Relaxed structures: R-3 BaSnF6(11-20) on Fd-3m Si(111)

3 cells of BaSnF6(11-20) on 8 of Si(111), with [0001] along [10-1]; the film is strained by +5.0% and +4.9% in the plane and −2.7% along its normal. The learned potential PET-MAD placed the film on the substrate, for up to three pairs of terminations. DFT then relaxed up to 6 Å on each side of the interface, with the rest of the substrate held and the rest of the film rigid, and the same atoms of each slab alone.

The interface (15 Ba, 90 F, 8 H, 128 Si and 15 Sn atoms), relaxed in r2SCAN+rVV10:
256
Lattice="7.6806 0 0 0 13.3032 0 0 0 57.6" pbc="T T F"
H 0.012 0.006 7.052
H 3.852 0.006 7.052
H 1.932 3.332 7.052
H 5.772 3.332 7.052
H 0.012 6.657 7.052
H 3.852 6.657 7.052
H 1.932 9.983 7.052
H 5.772 9.983 7.052
Si 0.009 0.004 8.546
Si 3.849 0.004 8.546
Si 1.929 3.33 8.546
Si 5.769 3.33 8.546
Si 0.009 6.655 8.546
Si 3.849 6.655 8.546
Si 1.929 9.981 8.546
Si 5.769 9.981 8.546
Si 1.928 1.111 9.302
Si 5.768 1.111 9.302
Si 0.008 4.437 9.302
Si 3.848 4.437 9.302
Si 1.928 7.763 9.302
Si 5.768 7.763 9.302
Si 0.008 11.088 9.302
Si 3.848 11.088 9.302
Si 1.929 1.112 11.651
Si 5.77 1.112 11.651
Si 0.009 4.438 11.651
Si 3.85 4.438 11.651
Si 1.929 7.764 11.651
Si 5.77 7.764 11.651
Si 0.009 11.09 11.651
Si 3.85 11.09 11.651
Si 0.01 2.22 12.43
Si 3.85 2.22 12.43
Si 1.93 5.546 12.43
Si 5.77 5.546 12.43
Si 0.01 8.872 12.43
Si 3.85 8.872 12.43
Si 1.93 12.198 12.43
Si 5.77 12.198 12.43
Si 0 2.217 14.777
Si 3.84 2.217 14.777
Si 1.92 5.543 14.777
Si 5.76 5.543 14.777
Si 0 8.869 14.777
Si 3.84 8.869 14.777
Si 1.92 12.195 14.777
Si 5.76 12.195 14.777
Si 0 0 15.561
Si 3.84 0 15.561
Si 1.92 3.326 15.561
Si 5.76 3.326 15.561
Si 0 6.652 15.561
Si 3.84 6.652 15.561
Si 1.92 9.977 15.561
Si 5.76 9.977 15.561
Si 0 0 17.913
Si 3.84 0 17.913
Si 1.92 3.326 17.913
Si 5.76 3.326 17.913
Si 0 6.652 17.913
Si 3.84 6.652 17.913
Si 1.92 9.977 17.913
Si 5.76 9.977 17.913
Si 1.92 1.109 18.697
Si 5.76 1.109 18.697
Si 0 4.434 18.697
Si 3.84 4.434 18.697
Si 1.92 7.76 18.697
Si 5.76 7.76 18.697
Si 0 11.086 18.697
Si 3.84 11.086 18.697
Si 1.92 1.109 21.048
Si 5.76 1.109 21.048
Si 0 4.434 21.048
Si 3.84 4.434 21.048
Si 1.92 7.76 21.048
Si 5.76 7.76 21.048
Si 0 11.086 21.048
Si 3.84 11.086 21.048
Si 0 2.217 21.832
Si 3.84 2.217 21.832
Si 1.92 5.543 21.832
Si 5.76 5.543 21.832
Si 0 8.869 21.832
Si 3.84 8.869 21.832
Si 1.92 12.195 21.832
Si 5.76 12.195 21.832
Si 0 2.217 24.184
Si 3.84 2.217 24.184
Si 1.92 5.543 24.184
Si 5.76 5.543 24.184
Si 0 8.869 24.184
Si 3.84 8.869 24.184
Si 1.92 12.195 24.184
Si 5.76 12.195 24.184
Si 0 0 24.968
Si 3.84 0 24.968
Si 1.92 3.326 24.968
Si 5.76 3.326 24.968
Si 0 6.652 24.968
Si 3.84 6.652 24.968
Si 1.92 9.977 24.968
Si 5.76 9.977 24.968
Si 1.918 3.322 27.331
Si 5.75 3.336 27.333
Si 3.863 6.659 27.301
Si 7.656 6.652 27.311
Si 1.917 10.004 27.316
Si 5.734 9.965 27.331
Si 0.02 13.285 27.345
Si 3.822 13.275 27.337
Si 1.918 7.765 27.987
Si 5.76 1.097 28.053
Si 0.002 4.43 28.116
Si 3.823 4.455 28.109
Si 7.648 11.06 28.134
Si 1.925 1.123 28.17
Si 5.762 7.758 28.161
Si 3.836 11.08 28.183
Si 2.024 7.83 30.289
Si 5.8 1.082 30.429
Si 3.909 4.532 30.46
Si 7.602 4.547 30.518
Si 5.66 7.692 30.525
Si 0.042 11.08 30.513
Si 2.025 0.987 30.604
Si 3.713 11.014 30.556
Si 0.107 2.256 30.809
Si 0.007 8.771 31.013
Si 1.931 5.652 31.108
Si 5.703 12.126 31.131
Si 3.941 2.31 31.174
Si 3.799 8.834 31.451
Si 5.732 5.548 31.555
Si 1.869 12.129 31.551
F 1.901 5.996 32.732
F 0.333 8.502 32.741
F 4.308 2.478 32.789
F 5.728 12.269 32.902
F 3.238 0.35 33.782
F 5.806 9.566 33.806
F 0.38 2.214 34.382
Sn 2.138 3.764 34.446
F 6.194 6.972 34.439
F 3.531 11.017 34.388
Sn 7.249 8.604 34.685
Sn 4.582 12.606 34.724
F 5.823 0.814 34.822
Ba 5.906 3.812 34.834
Ba 3.632 8.075 34.76
F 0.749 10.147 34.823
Ba 0.803 12.916 34.809
F 3.671 5.333 34.939
F 1.049 7.513 35.379
F 6.013 11.637 35.675
F 3.39 2.701 35.774
F 0.904 4.523 35.97
F 3.523 13.055 36.322
F 6.239 8.835 36.358
F 0.942 1.16 36.91
F 6.022 5.573 36.875
F 3.468 9.96 36.868
F 6.095 2.623 37.214
F 3.511 7.077 37.243
F 0.98 11.535 37.213
F 6.163 0.044 37.914
F 1.019 8.918 37.917
F 3.56 4.496 37.968
Ba 0.931 6.016 38.228
Ba 3.452 1.662 38.258
Sn 4.768 6.011 38.349
Sn 2.21 10.443 38.324
Sn 7.33 1.574 38.355
Ba 6.011 10.525 38.351
F 0.888 3.066 38.703
F 6.008 7.5 38.703
F 3.448 11.934 38.703
F 0.883 0.469 39.428
F 6.004 4.904 39.428
F 3.444 9.338 39.428
F 6.068 2.043 39.8
F 3.508 6.477 39.8
F 0.948 10.912 39.8
F 3.464 3.339 40.415
F 0.904 7.774 40.415
F 6.024 12.208 40.415
F 3.529 0.472 40.783
F 0.969 4.906 40.783
F 6.09 9.34 40.783
F 0.963 2.317 41.508
F 6.084 6.751 41.508
F 3.524 11.185 41.508
Sn 2.207 3.799 41.889
Ba 6.048 3.799 41.887
Ba 3.488 8.233 41.887
Sn 7.327 8.234 41.889
Ba 0.928 12.668 41.887
Sn 4.767 12.668 41.889
F 6.008 0.848 42.264
F 3.448 5.283 42.264
F 0.888 9.717 42.264
F 3.444 2.686 42.989
F 0.883 7.121 42.989
F 6.004 11.555 42.989
F 0.948 4.26 43.361
F 6.068 8.694 43.361
F 3.508 13.129 43.361
F 0.904 1.122 43.975
F 6.024 5.556 43.975
F 3.464 9.991 43.975
F 6.09 2.689 44.344
F 3.529 7.123 44.344
F 0.969 11.558 44.344
F 6.084 0.1 45.069
F 3.524 4.534 45.069
F 0.963 8.968 45.069
Sn 7.33 1.586 45.432
Sn 4.77 6.021 45.432
Sn 2.21 10.455 45.432
Ba 3.484 1.602 45.512
Ba 0.924 6.036 45.512
Ba 6.044 10.471 45.512
F 0.906 3.059 45.811
F 6.026 7.494 45.811
F 3.466 11.928 45.811
F 0.852 0.483 46.567
F 5.972 4.917 46.567
F 3.412 9.352 46.567
F 6.111 2.07 46.92
F 3.55 6.505 46.92
F 0.99 10.939 46.92
F 3.481 3.387 47.675
F 0.92 7.821 47.675
F 6.041 12.256 47.675
F 3.563 0.332 47.896
F 1.003 4.767 47.896
F 6.123 9.201 47.896
F 1.221 2.139 48.869
F 6.341 6.573 48.869
F 3.781 11.007 48.869
Ba 6.055 3.785 48.986
Ba 3.494 8.22 48.986
Ba 0.934 12.654 48.986
Sn 2.226 3.845 49.179
Sn 7.347 8.279 49.179
Sn 4.786 12.714 49.179
F 5.833 1.093 49.454
F 3.273 5.527 49.454
F 0.713 9.961 49.454
F 3.641 3.071 50.297
F 1.081 7.505 50.297
F 6.201 11.939 50.297
F 0.761 4.178 50.45
F 5.881 8.613 50.45
F 3.321 13.047 50.45

The strained slab of R-3 BaSnF6(11-20) alone (15 Ba, 90 F and 15 Sn atoms), relaxed in r2SCAN+rVV10:
120
Lattice="7.6806 0 0 0 13.3032 0 0 0 30.24" pbc="T T F"
F 3.645 3.397 6.583
F 1.083 7.832 6.583
F 6.203 12.265 6.583
F 3.327 0.057 6.735
F 0.768 4.49 6.734
F 5.886 8.924 6.735
F 1.162 2.037 7.582
F 6.284 6.471 7.581
F 3.722 10.906 7.582
Sn 2.183 3.729 7.853
Sn 7.303 8.164 7.853
Sn 4.743 12.598 7.853
Ba 6.029 3.789 8.034
Ba 3.467 8.223 8.035
Ba 0.907 12.658 8.034
F 5.734 1.007 8.15
F 3.173 5.443 8.149
F 0.612 9.877 8.149
F 3.411 2.814 9.132
F 0.851 7.249 9.131
F 5.971 11.683 9.131
F 0.924 4.185 9.347
F 6.044 8.618 9.348
F 3.484 13.053 9.347
F 0.845 1.063 10.091
F 5.966 5.497 10.091
F 3.405 9.932 10.091
F 6.121 2.657 10.441
F 3.561 7.092 10.442
F 1.001 11.526 10.441
F 6.061 0.082 11.205
F 3.501 4.517 11.205
F 0.941 8.951 11.205
Ba 3.485 1.532 11.507
Ba 0.925 5.966 11.507
Ba 6.045 10.4 11.507
Sn 7.316 1.554 11.581
Sn 4.756 5.988 11.581
Sn 2.196 10.422 11.581
F 0.879 3.042 11.935
F 6 7.476 11.935
F 3.439 11.91 11.935
F 0.875 0.445 12.66
F 5.995 4.88 12.66
F 3.435 9.314 12.66
F 6.059 2.019 13.032
F 3.499 6.453 13.032
F 0.939 10.887 13.032
F 3.455 3.315 13.646
F 0.895 7.75 13.646
F 6.015 12.184 13.646
F 3.52 0.448 14.015
F 0.96 4.882 14.015
F 6.081 9.316 14.015
F 0.955 2.293 14.74
F 6.075 6.727 14.74
F 3.515 11.162 14.74
Sn 2.198 3.775 15.12
Ba 6.039 3.775 15.119
Ba 3.479 8.209 15.119
Sn 7.318 8.21 15.12
Ba 0.919 12.644 15.119
Sn 4.758 12.644 15.12
F 6 0.824 15.496
F 3.439 5.259 15.496
F 0.879 9.693 15.496
F 3.435 2.662 16.221
F 0.875 7.097 16.221
F 5.995 11.531 16.221
F 0.939 4.236 16.593
F 6.059 8.67 16.593
F 3.499 13.105 16.593
F 0.895 1.098 17.207
F 6.015 5.532 17.207
F 3.455 9.967 17.207
F 6.081 2.665 17.576
F 3.52 7.099 17.576
F 0.96 11.534 17.576
F 6.075 0.075 18.301
F 3.515 4.51 18.301
F 0.954 8.944 18.301
Ba 3.475 1.578 18.744
Sn 7.321 1.562 18.664
Ba 0.915 6.012 18.744
Sn 4.761 5.997 18.664
Sn 2.201 10.431 18.664
Ba 6.035 10.447 18.744
F 0.897 3.035 19.042
F 6.017 7.47 19.042
F 3.457 11.904 19.042
F 0.843 0.459 19.799
F 5.963 4.893 19.799
F 3.403 9.328 19.799
F 6.102 2.046 20.151
F 3.542 6.481 20.151
F 0.981 10.915 20.151
F 3.472 3.363 20.906
F 0.912 7.797 20.906
F 6.032 12.232 20.906
F 3.554 0.308 21.127
F 0.994 4.743 21.127
F 6.114 9.177 21.127
F 1.212 2.115 22.101
F 6.332 6.549 22.101
F 3.772 10.983 22.101
Ba 6.046 3.761 22.217
Ba 3.486 8.196 22.217
Ba 0.925 12.63 22.217
Sn 2.217 3.821 22.411
Sn 7.338 8.255 22.411
Sn 4.777 12.69 22.411
F 5.824 1.069 22.685
F 3.264 5.503 22.685
F 0.704 9.938 22.685
F 3.632 3.046 23.529
F 1.072 7.481 23.529
F 6.192 11.915 23.529
F 0.752 4.154 23.682
F 5.872 8.589 23.682
F 3.312 13.023 23.682
